Relaxed structures from a DFT study of S on Ge's site in GeSi3 (P-4m2)

They can include metastable forms and reference structures, such as a clean host or a free molecule. Learned potentials proposed many of the starting structures, and made any amorphous part.

A periodic cell (Ge11SSi36, charge +2), relaxed in r2SCAN:
48
Lattice="-3.8855 -7.7711 -5.4926 3.8855 -7.7711 5.4926 -7.7711 3.8855 5.4926" pbc="T T T"
Si -5.849 -5.86 -2.757
Si -1.959 -11.636 -1.412
Si -5.83 -7.771 -1.389
Si -1.951 -7.78 -1.376
Si -5.834 -3.893 -1.438
Si -1.985 -3.911 -1.432
Ge -3.887 -11.645 0.003
Ge -3.899 -7.783 0.026
Ge -7.776 -3.9 0.021
Ge -3.911 -3.9 -0.001
Si -0.006 -13.583 1.395
Si -3.89 -9.731 1.422
Si 0.006 -9.709 1.423
Si -7.756 -5.842 1.4
Si -3.884 -5.834 1.4
Si 0.003 -5.83 1.416
Si -3.901 -1.963 1.398
Si -0.006 -1.96 1.402
Si -7.754 -1.943 1.387
Si -1.942 -9.713 2.75
Si -9.693 -5.794 2.737
Si -5.819 -5.823 2.745
Si -1.94 -5.821 2.741
Si -9.696 -1.995 2.729
Si -1.965 -1.907 2.734
Si -5.861 -9.695 2.753
Si -5.834 -1.955 2.75
Si -5.81 -11.656 4.071
Si -5.794 -7.759 4.081
Si -1.91 -7.765 4.072
Si 1.912 -7.762 4.08
Si -5.824 -3.891 4.083
Si -1.913 -3.876 4.058
Si -5.825 -0.016 4.082
Ge -7.753 -7.759 5.456
Ge -3.856 -7.772 5.491
Ge 0.001 -7.765 5.548
Ge -7.756 -3.887 5.497
Ge -3.87 -3.871 5.463
Ge -7.787 -0.004 5.453
Ge -3.894 0.002 5.495
Si -3.879 -5.814 6.858
Si -0.019 -5.798 6.905
Si -3.886 -1.948 6.87
Si -5.792 -5.841 8.243
Si -1.981 -5.846 8.247
Si -5.799 -1.917 8.241
S -3.884 -3.887 10.974

A periodic cell (Ge11SSi36), relaxed in r2SCAN:
48
Lattice="-3.8855 -7.7711 -5.4926 3.8855 -7.7711 5.4926 -7.7711 3.8855 5.4926" pbc="T T T"
Si -1.956 -9.707 -2.752
Si -5.853 -5.824 -2.738
Si -1.949 -11.643 -1.403
Si -5.838 -7.765 -1.411
Si -1.918 -7.768 -1.416
Si -5.851 -3.889 -1.4
Si -1.977 -3.904 -1.403
Ge -3.886 -11.645 0.013
Ge -3.871 -7.768 -0.018
Ge -7.81 -3.886 0.006
Ge -3.907 -3.894 0.021
Ge -0.021 -3.88 -0.01
Si -0.038 -13.527 1.442
Si -3.877 -9.7 1.402
Si 0.022 -9.725 1.416
Si -7.787 -5.836 1.396
Si -3.885 -5.838 1.401
Si 0.015 -5.823 1.411
Si -3.904 -1.956 1.41
Si -0.05 -2.016 1.448
Si -7.784 -1.932 1.39
Si -5.832 -9.689 2.713
Si -1.931 -9.725 2.748
Si -5.833 -5.822 2.736
Si -1.934 -5.813 2.745
Si -5.847 -1.95 2.748
Si -9.718 -1.95 2.738
Si -1.979 -1.942 2.763
Si -5.785 -11.65 3.971
Si -5.826 -7.766 4.065
Si -1.89 -7.77 4.066
Si 1.974 -7.775 4.074
Si -5.809 -3.891 4.085
Si -1.938 -3.878 4.09
Si -5.849 -0.004 4.074
S -7.741 -11.657 5.468
Ge -7.766 -7.776 5.481
Ge -3.861 -7.782 5.455
Ge 0.058 -7.774 5.524
Ge -7.739 -3.89 5.51
Ge -3.873 -3.893 5.509
Ge -3.903 0.003 5.482
Si -3.892 -5.862 6.87
Si -0.01 -5.815 6.901
Si -3.887 -1.932 6.876
Si -1.963 -5.845 8.218
Si -5.791 -5.851 8.251
Si -5.794 -1.93 8.251

A periodic cell (Ge11SSi36, atomic moments summing to 0.7 μB), relaxed in r2SCAN:
48
Lattice="-3.8855 -7.7711 -5.4926 3.8855 -7.7711 5.4926 -7.7711 3.8855 5.4926" pbc="T T T"
Si -5.843 -5.846 -2.757
Si -1.981 -11.687 -1.43
Si -5.845 -7.772 -1.407
Si -1.945 -7.773 -1.413
Si -5.834 -3.892 -1.429
Si -1.978 -3.862 -1.428
Ge -3.891 -7.773 -0.003
Ge -7.774 -3.891 0.002
Ge -3.902 -3.889 0.001
Ge -0.03 -3.83 -0.039
S -11.465 -3.876 0.185
Si 0.019 -13.596 1.434
Si -0.027 -9.753 1.358
Si -3.9 -9.719 1.4
Si -7.779 -5.834 1.394
Si -3.894 -5.83 1.395
Si -0.023 -5.799 1.364
Si -0.001 -1.96 1.449
Si -7.771 -1.936 1.384
Si -3.9 -1.942 1.385
Si -5.857 -9.707 2.727
Si -1.948 -9.718 2.734
Si -5.836 -5.824 2.74
Si -1.944 -5.822 2.733
Si 1.908 -5.824 2.7
Si -5.836 -1.939 2.739
Si -1.97 -1.933 2.741
Si -9.703 -5.832 2.758
Si -9.689 -1.945 2.756
Si 1.798 -7.781 3.945
Si -5.792 -11.642 4.05
Si -5.848 -7.773 4.066
Si -1.949 -7.772 4.065
Si -5.833 -3.882 4.072
Si -1.948 -3.882 4.073
Si -5.849 0.01 4.064
Ge -7.802 -7.831 5.447
Ge -3.904 -7.772 5.471
Ge -0.014 -7.769 5.488
Ge -7.771 -3.89 5.485
Ge -3.892 -3.881 5.485
Ge -0.016 -3.885 5.494
Ge -3.91 0.003 5.483
Si -3.91 -5.832 6.868
Si -0.02 -5.823 6.889
Si -3.911 -1.94 6.875
Si -5.865 -5.843 8.183
Si -1.974 -5.82 8.228

A periodic cell (Ge11SSi36, charge +1, atomic moments summing to 0.3 μB), relaxed in r2SCAN:
48
Lattice="-3.8855 -7.7711 -5.4926 3.8855 -7.7711 5.4926 -7.7711 3.8855 5.4926" pbc="T T T"
Si -5.851 -5.844 -2.746
Si -1.953 -11.638 -1.407
Si -5.835 -7.771 -1.401
Si -1.937 -7.775 -1.397
Si -5.841 -3.892 -1.419
Si -1.979 -3.908 -1.42
Ge -3.886 -11.645 0.007
Ge -3.887 -7.775 0.003
Ge -7.791 -3.894 0.015
Ge -3.906 -3.896 0.008
Si -0.023 -13.552 1.416
Si -3.882 -9.715 1.41
Si 0.012 -9.715 1.419
Si -7.77 -5.841 1.398
Si -3.884 -5.835 1.399
Si 0.009 -5.829 1.414
Si -3.902 -1.958 1.402
Si -0.029 -1.995 1.422
Si -7.767 -1.938 1.39
Si -5.845 -9.692 2.734
Si -9.711 -5.807 2.736
Si -5.825 -5.823 2.74
Si -1.938 -5.819 2.744
Si -9.707 -1.972 2.732
Si -1.972 -1.926 2.748
Si -1.937 -9.717 2.751
Si -5.838 -1.952 2.75
Si -5.797 -11.652 4.025
Si -5.808 -7.762 4.073
Si -1.904 -7.767 4.072
Si 1.938 -7.766 4.076
Si -5.818 -3.891 4.083
Si -1.926 -3.878 4.074
Si -5.836 -0.009 4.078
S -7.759 -11.656 5.481
Ge -7.757 -7.766 5.469
Ge -3.86 -7.776 5.476
Ge 0.025 -7.768 5.535
Ge -7.749 -3.888 5.502
Ge -3.872 -3.881 5.483
Ge -7.788 -0.004 5.466
Ge -3.898 0.001 5.488
Si -3.884 -5.835 6.864
Si -0.015 -5.806 6.903
Si -3.884 -1.94 6.874
Si -5.792 -5.845 8.246
Si -1.972 -5.844 8.235
Si -5.795 -1.922 8.246

A periodic cell (Ge11SSi36, charge +1, atomic moments summing to 0.3 μB), relaxed in r2SCAN:
48
Lattice="-3.8855 -7.7711 -5.4926 3.8855 -7.7711 5.4926 -7.7711 3.8855 5.4926" pbc="T T T"
Si -5.853 -5.806 -2.723
Si -1.943 -5.821 -2.728
Si -1.947 -11.633 -1.41
Si -5.831 -7.756 -1.407
Si -1.947 -7.76 -1.393
Si -5.862 -3.867 -1.396
Si -1.965 -3.889 -1.394
Ge -3.88 -11.647 0.003
Ge -3.896 -7.772 0.013
Ge -7.811 -3.877 0.032
Ge -3.91 -3.884 0.01
Si -3.886 -9.72 1.414
Si 0.007 -9.687 1.406
Si -7.767 -5.834 1.395
Si -3.884 -5.825 1.401
Si 0.012 -5.825 1.419
Si 0 -1.977 1.373
Si -7.786 -1.926 1.406
Si -3.896 -1.946 1.401
Si -0.023 -13.438 1.495
Si -1.936 -9.708 2.749
Si -9.705 -5.793 2.734
Si -5.825 -5.832 2.743
Si -1.936 -5.816 2.745
Si -5.838 -1.955 2.742
Si -1.948 -1.906 2.726
Si -5.853 -9.713 2.75
Si -5.82 -11.698 4.038
Si -5.815 -7.772 4.08
Si -1.909 -7.763 4.078
Si 1.951 -7.8 4.059
Si -5.827 -3.892 4.079
Si -1.917 -3.865 4.065
Si -5.828 -0.018 4.076
Ge -3.867 -7.773 5.481
Ge 0.035 -7.768 5.519
Ge -7.761 -7.731 5.476
Ge -7.758 -3.863 5.497
Ge -3.874 -3.873 5.468
Ge -7.771 -0.006 5.47
Ge -3.892 0.003 5.488
Si -3.88 -5.825 6.855
Si 0.005 -5.813 6.893
Si -3.884 -1.943 6.873
Si -5.801 -5.856 8.224
Si -1.958 -5.865 8.214
Si -5.792 -1.928 8.253
S -3.878 -3.972 10.902

A periodic cell (Ge11SSi36), relaxed in r2SCAN:
48
Lattice="-3.8855 -7.7711 -5.4926 3.8855 -7.7711 5.4926 -7.7711 3.8855 5.4926" pbc="T T T"
Si -1.939 -9.681 -2.726
Si -5.89 -5.844 -2.671
Si -1.919 -5.827 -2.676
Si -1.949 -11.641 -1.405
Si -5.846 -7.785 -1.38
Si -1.934 -7.766 -1.363
Si -5.875 -3.897 -1.382
Si -1.981 -3.896 -1.386
Ge -3.868 -11.655 0.028
Ge -3.898 -7.776 0.039
Ge 0.025 -7.725 0.04
Ge -3.92 -3.894 0.024
Ge -0.027 -3.854 0.012
Ge -7.82 -3.875 0.066
Si -3.882 -9.73 1.438
Si 0.008 -9.697 1.41
Si -7.773 -5.834 1.432
Si -3.885 -5.82 1.427
Si 0.017 -5.796 1.434
Si -3.903 -1.961 1.424
Si -7.8 -1.931 1.434
Si 0.007 -1.927 1.369
Si -0.03 -12.824 1.948
Si -1.944 -1.92 2.741
Si -5.847 -9.737 2.774
Si -1.925 -9.74 2.767
Si -5.82 -5.83 2.76
Si -1.931 -5.825 2.764
Si 1.973 -5.838 2.788
Si -5.844 -1.957 2.761
Si -5.846 -11.717 4.083
Si -5.805 -7.78 4.071
Si -1.904 -7.783 4.089
Si 1.973 -7.828 4.083
Si -5.827 -3.89 4.096
Si -1.904 -3.877 4.084
Si -5.852 -0.024 4.11
Ge -7.746 -7.703 5.44
Ge -3.866 -7.782 5.497
Ge 0.043 -7.785 5.537
Ge -3.869 -3.868 5.484
Ge -3.909 0 5.521
Si -3.884 -5.828 6.868
Si 0.003 -5.829 6.913
Si -3.888 -1.945 6.906
Si -5.81 -5.864 8.231
Si -1.96 -5.878 8.233
S -3.877 -3.991 10.883

A periodic cell (Ge11SSi36), relaxed in r2SCAN:
48
Lattice="-3.8855 -7.7711 -5.4926 3.8855 -7.7711 5.4926 -7.7711 3.8855 5.4926" pbc="T T T"
Si -5.804 -5.866 -2.772
Si -1.95 -11.69 -1.438
Si -5.816 -7.785 -1.416
Si -1.935 -7.799 -1.38
Si -5.81 -3.911 -1.439
Si -1.946 -3.886 -1.43
Ge -3.89 -7.8 0.022
Ge -7.751 -3.91 0.021
Ge -3.878 -3.897 -0.001
S -11.563 -3.892 0.093
Si 0.051 -13.618 1.398
Si -3.882 -9.759 1.419
Si 0.005 -9.765 1.379
Si -7.751 -5.865 1.394
Si -3.864 -5.843 1.399
Si 0.003 -5.823 1.378
Si -3.885 -1.955 1.407
Si 0.045 -1.953 1.393
Si -7.756 -1.946 1.393
Si -1.918 -9.732 2.744
Si -5.809 -5.844 2.739
Si -1.916 -5.847 2.746
Si -5.818 -1.963 2.745
Si -1.927 -1.931 2.72
Si -5.854 -9.733 2.766
Si -9.679 -5.843 2.756
Si -9.681 -1.973 2.772
Si 1.342 -7.781 3.645
Si -5.829 -11.675 4.131
Si -5.826 -7.785 4.075
Si -1.942 -7.792 4.08
Si -5.83 -3.903 4.072
Si -1.918 -3.89 4.06
Si -5.82 -0.018 4.067
Ge -7.782 -7.832 5.439
Ge -7.771 0.027 5.448
Ge -3.895 -7.789 5.472
Ge -0.052 -7.779 5.544
Ge -7.75 -3.908 5.505
Ge -3.873 -3.893 5.471
Ge 0.013 -3.908 5.488
Ge -3.876 -0.019 5.472
Si -3.883 -5.854 6.864
Si -0.01 -5.827 6.919
Si -3.879 -1.95 6.872
Si -5.826 -5.891 8.176
Si -5.827 -1.903 8.167
Si -1.97 -5.839 8.254

A periodic cell (Ge23SSi72), relaxed in r2SCAN:
96
Lattice="7.7711 0 -10.9852 3.8855 11.6566 -5.4926 7.7711 3.8855 10.9852" pbc="T T T"
Si 9.72 7.779 -12.401
Si 9.699 11.659 -12.378
Si 13.607 11.658 -12.38
Ge 7.775 7.761 -10.993
Ge 11.656 7.773 -10.993
Ge 11.654 11.654 -10.99
Si 7.77 5.806 -9.579
Si 11.656 5.834 -9.581
Si 7.769 9.711 -9.565
Si 11.651 9.718 -9.578
Si 15.55 13.612 -9.56
Si 7.757 1.999 -9.537
Si 9.722 1.914 -8.255
Si 5.832 5.813 -8.247
Si 9.711 5.813 -8.245
Si 9.706 9.708 -8.236
Si 13.598 9.712 -8.245
Si 13.601 13.598 -8.24
Si 5.874 11.675 -6.985
Si 5.842 3.879 -6.914
Si 9.704 3.872 -6.912
Si 5.833 7.765 -6.903
Si 9.714 7.764 -6.902
Si 13.596 7.773 -6.907
Si 9.679 11.652 -6.894
Si 13.586 11.659 -6.902
Ge 3.892 3.876 -5.503
Ge 7.773 3.878 -5.499
Ge 11.649 3.875 -5.496
Ge 7.774 7.767 -5.498
Ge 11.66 7.763 -5.499
Ge 11.637 11.648 -5.496
Ge 7.738 11.657 -5.479
Ge 15.53 11.654 -5.498
Si 3.881 1.944 -4.069
Si 7.766 1.943 -4.083
Si 3.896 5.844 -4.098
Si 7.774 5.827 -4.09
Si 11.661 5.824 -4.085
Si 7.771 9.711 -4.083
Si 11.653 9.712 -4.088
Si 15.542 9.714 -4.091
Si 11.659 13.6 -4.091
Si 15.535 13.602 -4.088
Si 3.871 9.651 -3.997
Si 5.83 5.829 -2.753
Si 9.722 5.819 -2.752
Si 13.613 5.845 -2.754
Si 13.598 9.716 -2.757
Si 5.822 1.935 -2.739
Si 5.842 9.721 -2.738
Si 9.716 9.708 -2.746
Si 9.722 13.596 -2.748
Si 13.597 13.596 -2.748
Si 17.455 13.607 -2.734
Si 1.958 3.905 -1.42
Si 5.836 3.89 -1.408
Si 9.739 3.885 -1.406
Si 13.595 3.906 -1.441
Si 5.825 7.775 -1.412
Si 9.706 7.766 -1.41
Si 13.586 7.783 -1.413
Si 9.713 11.657 -1.407
Si 13.602 11.658 -1.412
Ge 3.891 3.89 -0.006
Ge 7.786 3.885 0
Ge 11.685 3.887 0.007
Ge 7.767 7.768 -0.002
Ge 11.647 7.772 -0.008
Ge 15.543 7.755 -0.036
Ge 11.66 11.648 -0.014
Ge 7.782 11.658 0.01
Ge 15.53 15.535 0.014
Si 3.893 1.954 1.407
Si 7.773 5.832 1.41
Si 11.646 5.836 1.404
Si 7.773 9.716 1.409
Si 11.66 9.718 1.404
Si 11.653 13.596 1.393
Si 5.83 5.823 2.741
Si 9.712 5.824 2.749
Si 13.576 5.807 2.741
Si 9.718 9.708 2.74
Si 13.586 13.576 2.732
Si 9.735 13.588 2.753
Si 5.822 3.887 4.087
Si 9.713 3.886 4.088
Si 9.72 7.775 4.082
Si 9.703 11.652 4.088
Ge 7.768 3.887 5.487
Ge 7.771 7.778 5.47
Ge 11.656 11.663 5.475
Si 7.767 5.848 6.883
Si 9.699 5.856 8.221
Si 9.723 9.724 8.218
S 7.767 3.879 10.962

A periodic cell (Ge23SSi72, charge +2), relaxed in r2SCAN:
96
Lattice="7.7711 0 -10.9852 3.8855 11.6566 -5.4926 7.7711 3.8855 10.9852" pbc="T T T"
Si 9.724 7.773 -12.393
Si 9.713 11.655 -12.367
Si 13.609 11.662 -12.36
Ge 11.652 7.777 -10.981
Ge 11.659 11.656 -10.976
Si 7.772 1.974 -9.563
Si 7.775 5.811 -9.579
Si 11.66 5.829 -9.587
Si 7.771 9.718 -9.57
Si 11.653 9.714 -9.578
Si 15.537 13.616 -9.572
Si 9.737 1.916 -8.241
Si 9.719 5.827 -8.246
Si 9.713 9.703 -8.231
Si 13.595 9.712 -8.238
Si 13.598 13.594 -8.231
Si 5.842 3.879 -6.904
Si 9.692 3.886 -6.908
Si 5.843 7.754 -6.897
Si 9.72 7.759 -6.887
Si 13.599 7.77 -6.898
Si 5.858 11.66 -6.917
Si 9.697 11.654 -6.909
Si 13.577 11.651 -6.897
Ge 7.768 3.877 -5.489
Ge 11.653 3.874 -5.513
Ge 7.779 7.76 -5.491
Ge 11.668 7.763 -5.483
Ge 7.765 11.656 -5.462
Ge 11.635 11.656 -5.489
Ge 15.522 11.651 -5.497
Si 3.889 1.933 -4.082
Si 7.77 1.939 -4.084
Si 3.891 5.838 -4.089
Si 7.776 5.82 -4.09
Si 11.648 5.804 -4.093
Si 3.885 9.687 -4.069
Si 7.783 9.699 -4.091
Si 11.653 9.711 -4.094
Si 15.537 9.712 -4.096
Si 11.653 13.599 -4.094
Si 15.525 13.584 -4.091
Si 5.833 5.83 -2.753
Si 13.618 5.846 -2.751
Si 13.597 9.721 -2.756
Si 17.48 9.723 -2.76
Si 5.828 1.948 -2.741
Si 9.717 5.829 -2.744
Si 5.852 9.744 -2.745
Si 9.72 9.715 -2.745
Si 9.722 13.596 -2.743
Si 13.588 13.598 -2.744
Si 17.457 13.625 -2.747
Si 1.965 3.902 -1.406
Si 5.843 3.891 -1.404
Si 9.727 3.885 -1.414
Si 13.569 3.885 -1.423
Si 5.807 7.772 -1.416
Si 9.707 7.773 -1.409
Si 13.579 7.782 -1.41
Si 9.716 11.655 -1.404
Si 13.595 11.655 -1.407
S -0.001 0.001 -0.001
Ge 3.902 3.89 -0.001
Ge 7.787 3.887 0.003
Ge 11.66 3.884 0.032
Ge 7.761 7.781 -0.016
Ge 11.645 7.773 -0.003
Ge 15.542 7.764 -0.043
Ge 11.657 11.649 -0.003
Ge 7.793 11.661 0.02
Ge 15.532 11.654 -0.005
Si 3.9 1.954 1.402
Si 7.759 5.835 1.389
Si 11.637 5.839 1.402
Si 7.764 9.709 1.402
Si 11.648 9.711 1.399
Si 11.653 13.598 1.384
Si 5.827 5.833 2.742
Si 9.696 5.832 2.743
Si 13.573 5.798 2.742
Si 9.707 9.706 2.74
Si 13.593 9.704 2.734
Si 9.736 13.577 2.749
Si 13.571 13.576 2.748
Si 5.825 3.887 4.077
Si 9.703 3.887 4.081
Si 9.708 7.77 4.086
Si 9.693 11.643 4.089
Ge 7.763 3.883 5.482
Ge 11.638 3.883 5.492
Ge 7.769 7.775 5.487
Ge 11.649 7.77 5.484
Ge 11.655 11.663 5.457
Si 7.768 5.824 6.875
Si 9.688 5.855 8.236

A periodic cell (Ge23SSi72, charge +1, atomic moments summing to 0.3 μB), relaxed in r2SCAN:
96
Lattice="7.7711 0 -10.9852 3.8855 11.6566 -5.4926 7.7711 3.8855 10.9852" pbc="T T T"
Si 9.717 7.772 -12.393
Si 9.705 11.656 -12.374
Si 13.606 11.658 -12.371
Ge 11.65 7.774 -10.984
Ge 11.655 11.657 -10.982
Si 7.772 5.811 -9.582
Si 11.656 5.826 -9.588
Si 7.767 9.713 -9.576
Si 11.65 9.714 -9.581
Si 15.54 13.612 -9.572
Si 7.766 1.986 -9.548
Si 9.727 1.924 -8.238
Si 9.715 5.824 -8.245
Si 9.707 9.704 -8.234
Si 13.593 9.714 -8.241
Si 13.599 13.594 -8.232
Si 5.833 3.88 -6.904
Si 9.699 3.884 -6.903
Si 5.835 7.759 -6.902
Si 9.714 7.761 -6.89
Si 13.595 7.772 -6.901
Si 5.87 11.661 -6.947
Si 9.695 11.654 -6.905
Si 13.584 11.651 -6.894
Ge 7.765 3.877 -5.493
Ge 11.656 3.878 -5.505
Ge 7.771 7.764 -5.491
Ge 11.661 7.765 -5.489
Ge 7.758 11.655 -5.476
Ge 11.637 11.657 -5.491
Ge 15.531 11.657 -5.497
Si 3.885 1.94 -4.087
Si 7.769 1.939 -4.086
Si 3.887 5.839 -4.09
Si 7.775 5.82 -4.092
Si 11.653 5.811 -4.09
Si 7.771 9.706 -4.091
Si 11.651 9.712 -4.096
Si 15.537 9.713 -4.097
Si 11.651 13.598 -4.092
Si 15.531 13.59 -4.086
Si 3.88 9.658 -4.041
Si 5.831 5.83 -2.753
Si 13.615 5.842 -2.753
Si 13.595 9.721 -2.757
Si 17.48 9.722 -2.757
Si 5.824 1.947 -2.743
Si 9.718 5.83 -2.744
Si 5.841 9.729 -2.739
Si 9.713 9.713 -2.748
Si 9.715 13.597 -2.745
Si 13.589 13.6 -2.745
Si 17.465 13.614 -2.741
Si 1.952 3.896 -1.409
Si 5.838 3.89 -1.404
Si 9.728 3.885 -1.411
Si 13.566 3.888 -1.436
Si 5.814 7.769 -1.409
Si 9.711 7.774 -1.405
Si 13.587 7.78 -1.414
Si 9.71 11.654 -1.407
Si 13.595 11.656 -1.408
Ge 3.892 3.885 -0.003
Ge 7.784 3.886 0.002
Ge 11.666 3.882 0.022
S 15.529 3.893 -0.012
Ge 7.765 7.775 -0.008
Ge 11.652 7.77 -0.002
Ge 15.538 7.763 -0.032
Ge 15.534 11.649 -0.004
Ge 7.784 11.661 0.015
Ge 11.654 11.65 -0.008
Si 3.889 1.946 1.402
Si 7.763 5.831 1.395
Si 11.642 5.832 1.404
Si 7.765 9.71 1.401
Si 11.649 9.712 1.397
Si 11.654 13.593 1.388
Si 5.825 5.83 2.742
Si 9.7 5.832 2.746
Si 13.577 5.808 2.744
Si 9.709 9.71 2.74
Si 13.594 9.703 2.734
Si 9.731 13.584 2.746
Si 13.58 13.581 2.741
Si 5.827 3.886 4.081
Si 9.706 3.887 4.085
Si 9.709 7.773 4.086
Si 9.703 11.648 4.087
Ge 7.765 3.884 5.488
Ge 11.641 3.884 5.497
Ge 7.766 7.776 5.484
Ge 11.651 7.773 5.486
Ge 11.656 11.66 5.468
Si 7.771 5.832 6.879
Si 9.699 5.849 8.23

A periodic cell (Ge11SSi36), relaxed in r2SCAN:
48
Lattice="-3.8855 -7.7711 -5.4926 3.8855 -7.7711 5.4926 -7.7711 3.8855 5.4926" pbc="T T T"
Si -1.954 -9.696 -2.761
Si -5.869 -5.807 -2.72
Si -1.951 -5.822 -2.727
Si -1.954 -11.645 -1.417
Si -5.842 -7.764 -1.421
Si -1.923 -7.769 -1.406
Si -5.866 -3.881 -1.387
Si -1.969 -3.901 -1.395
Ge -3.883 -11.65 0.009
Ge -3.884 -7.775 -0.011
Ge -7.819 -3.881 0.027
Ge -3.908 -3.891 0.017
Ge -0.015 -3.884 -0.011
Si -3.882 -9.712 1.409
Si 0.015 -9.727 1.404
Si -7.781 -5.845 1.397
Si -3.886 -5.836 1.4
Si 0.017 -5.828 1.415
Si -3.905 -1.956 1.408
Si -0.028 -1.985 1.387
Si -7.797 -1.926 1.406
Si -0.048 -13.436 1.515
Si -5.844 -9.717 2.727
Si -1.93 -9.727 2.748
Si -5.829 -5.835 2.737
Si -1.934 -5.816 2.744
Si -5.847 -1.962 2.745
Si -1.958 -1.926 2.732
Si -5.799 -11.692 3.99
Si -5.827 -7.782 4.062
Si -1.889 -7.773 4.067
Si 1.984 -7.814 4.057
Si -5.811 -3.901 4.08
Si -1.924 -3.87 4.071
Si -5.849 -0.021 4.074
Ge -7.771 -7.763 5.471
Ge -3.863 -7.788 5.454
Ge 0.063 -7.781 5.517
Ge -7.737 -3.884 5.512
Ge -3.865 -3.888 5.489
Ge -3.902 -0.005 5.481
Si -3.886 -5.858 6.854
Si -0.005 -5.825 6.893
Si -3.887 -1.939 6.875
Si -5.796 -5.869 8.228
Si -1.962 -5.87 8.208
Si -5.791 -1.949 8.256
S -3.866 -3.954 10.914

A periodic cell (Ge23SSi72, charge +1, atomic moments summing to 0.3 μB), relaxed in r2SCAN:
96
Lattice="7.7711 0 -10.9852 3.8855 11.6566 -5.4926 7.7711 3.8855 10.9852" pbc="T T T"
Si 9.729 7.791 -12.401
Si 9.706 11.662 -12.374
Si 13.6 11.665 -12.372
Ge 11.655 7.778 -10.99
Ge 11.652 11.66 -10.981
Si 7.778 5.83 -9.579
Si 11.659 5.839 -9.581
Si 7.772 9.721 -9.57
Si 11.652 9.721 -9.578
Si 15.541 13.612 -9.572
Si 7.767 2.106 -9.46
Si 9.74 1.94 -8.222
Si 9.718 5.825 -8.241
Si 9.711 9.713 -8.233
Si 13.594 9.714 -8.24
Si 13.601 13.596 -8.236
Si 5.831 3.888 -6.888
Si 9.709 3.896 -6.887
Si 5.837 7.755 -6.901
Si 9.719 7.769 -6.889
Si 13.596 7.773 -6.899
Si 5.835 11.639 -6.938
Si 9.681 11.658 -6.893
Si 13.582 11.658 -6.895
Ge 7.771 3.883 -5.489
Ge 11.658 3.888 -5.488
Ge 7.776 7.766 -5.495
Ge 11.667 7.764 -5.485
Ge 7.736 11.659 -5.469
Ge 11.634 11.653 -5.491
Ge 15.528 11.652 -5.495
Si 3.879 1.94 -4.063
Si 7.768 1.948 -4.08
Si 3.888 5.844 -4.083
Si 7.773 5.83 -4.086
Si 11.666 5.822 -4.069
Si 3.879 9.69 -4.088
Si 7.777 9.71 -4.087
Si 11.654 9.716 -4.087
Si 15.541 9.715 -4.089
Si 11.654 13.606 -4.093
Si 15.53 13.596 -4.088
Si 5.835 9.744 -2.761
Si 13.599 9.713 -2.754
Si 17.486 9.727 -2.757
Si 17.469 13.627 -2.761
Si 5.824 1.941 -2.738
Si 5.83 5.834 -2.749
Si 9.72 5.826 -2.746
Si 13.63 5.834 -2.739
Si 9.718 9.71 -2.745
Si 13.59 13.596 -2.748
Si 1.961 3.9 -1.409
Si 5.842 3.893 -1.404
Si 9.742 3.888 -1.407
Si 13.604 3.864 -1.431
Si 5.811 7.787 -1.419
Si 9.708 7.771 -1.404
Si 13.589 7.779 -1.403
Si 9.71 11.659 -1.408
Si 13.601 11.657 -1.41
Ge 3.898 3.895 -0.003
Ge 7.791 3.89 0
Ge 11.689 3.884 0.019
Ge 7.76 7.782 -0.013
Ge 11.648 7.774 -0.004
Ge 15.547 7.784 -0.033
Ge 11.657 11.643 -0.018
Ge 7.781 11.657 0.008
Ge 15.545 11.665 -0.015
Si 3.89 1.961 1.406
Si 7.767 5.841 1.398
Si 11.649 5.84 1.404
Si 7.765 9.717 1.407
Si 11.656 9.717 1.402
Si 11.654 13.591 1.379
Si 5.832 1.944 2.745
Si 5.83 5.828 2.742
Si 9.708 5.827 2.743
Si 9.712 9.698 2.736
Si 13.6 9.699 2.736
Si 9.733 13.566 2.736
Si 13.581 13.566 2.73
Si 13.567 5.823 2.763
Si 5.823 3.89 4.089
Si 9.71 3.886 4.087
Si 9.714 7.77 4.089
Si 9.695 11.639 4.084
S 11.658 15.497 5.445
Ge 7.768 3.885 5.485
Ge 11.645 3.886 5.5
Ge 7.768 7.779 5.479
Ge 11.646 7.768 5.502
Ge 11.651 11.649 5.458
Si 7.77 5.84 6.88
Si 9.686 5.839 8.242

A periodic cell (Ge11SSi36, charge +2), relaxed in HSE06:
48
Lattice="-3.8855 -7.7711 -5.4926 3.8855 -7.7711 5.4926 -7.7711 3.8855 5.4926" pbc="T T T"
Si -5.849 -5.86 -2.757
Si -1.959 -11.636 -1.412
Si -5.83 -7.771 -1.389
Si -1.951 -7.78 -1.376
Si -5.834 -3.893 -1.438
Si -1.985 -3.911 -1.432
Ge -3.887 -11.645 0.003
Ge -3.899 -7.783 0.026
Ge -7.776 -3.9 0.021
Ge -3.911 -3.9 -0.001
Si -0.006 -13.583 1.395
Si -3.89 -9.731 1.422
Si 0.006 -9.709 1.423
Si -7.756 -5.842 1.4
Si -3.884 -5.834 1.4
Si 0.003 -5.83 1.416
Si -3.901 -1.963 1.398
Si -0.006 -1.96 1.402
Si -7.754 -1.943 1.387
Si -1.942 -9.713 2.75
Si -9.693 -5.794 2.737
Si -5.819 -5.823 2.745
Si -1.94 -5.821 2.741
Si -9.696 -1.995 2.729
Si -1.965 -1.907 2.734
Si -5.861 -9.695 2.753
Si -5.834 -1.955 2.75
Si -5.81 -11.656 4.071
Si -5.794 -7.759 4.081
Si -1.91 -7.765 4.072
Si 1.912 -7.762 4.08
Si -5.824 -3.891 4.083
Si -1.913 -3.876 4.058
Si -5.825 -0.016 4.082
Ge -7.753 -7.759 5.456
Ge -3.856 -7.772 5.491
Ge 0.001 -7.765 5.548
Ge -7.756 -3.887 5.497
Ge -3.87 -3.871 5.463
Ge -7.787 -0.004 5.453
Ge -3.894 0.002 5.495
Si -3.879 -5.814 6.858
Si -0.019 -5.798 6.905
Si -3.886 -1.948 6.87
Si -5.792 -5.841 8.243
Si -1.981 -5.846 8.247
Si -5.799 -1.917 8.241
S -3.884 -3.887 10.974
